Relaxed surfaces of Sc2AlB2 (P-6m2)

Miller indices refer to the conventional cell with roughly a = 3.2 Å, c = 7.9 Å. A slab's termination, or an adsorbate's site, needn't be the most stable one. Unless it was free, the lattice is the bulk crystal's, which may come from another functional.

A (0001) slab (2 Al, 4 B and 4 Sc atoms), relaxed in r2SCAN with the first 4 atoms held:
10
Lattice="3.1554 0 0 -1.5777 2.7327 0 0 0 29.082" pbc="T T F"
B 1.578 0.911 11.601
B 0 1.822 11.601
Sc 0 0 13.329
Al 0 1.822 15.753
Al 0 1.822 7.486
Sc 0 0 9.867
Sc 0 0 18.177
B 1.578 0.911 19.896
B 0 1.822 19.901
Sc 0 0 21.622

A (10-12) slab (6 Al, 12 B and 12 Sc atoms), relaxed in r2SCAN with the first 10 atoms held:
30
Lattice="3.1554 0 0 0 9.94 0 0 0 27.0736" pbc="T T F"
Al 0 1.464 12.015
B 1.578 6.434 12.015
Sc 0 8.378 12.204
Sc 1.578 3.989 12.587
B 0 5.933 12.776
B 0 4.932 14.298
Al 1.578 9.902 14.298
Sc 1.578 6.876 14.487
Sc 0 2.487 14.869
B 1.578 4.431 15.058
Sc 0 1.337 7.423
Al 0 4.34 7.661
B 1.578 9.553 7.7
Sc 1.578 7.089 8.006
B 0 8.996 8.27
Al 1.578 2.941 9.667
B 0 7.929 9.743
Sc 1.578 9.891 10.009
Sc 0 5.52 10.305
B 1.578 7.416 10.489
Al 0 8.494 16.425
B 1.578 3.444 16.569
Sc 0 5.362 16.772
Sc 1.578 0.972 17.09
B 0 2.946 17.319
Al 1.578 7.271 18.453
B 0 1.906 18.797
Sc 1.578 3.801 19.003
B 1.578 1.375 19.377
Sc 0 9.57 19.621
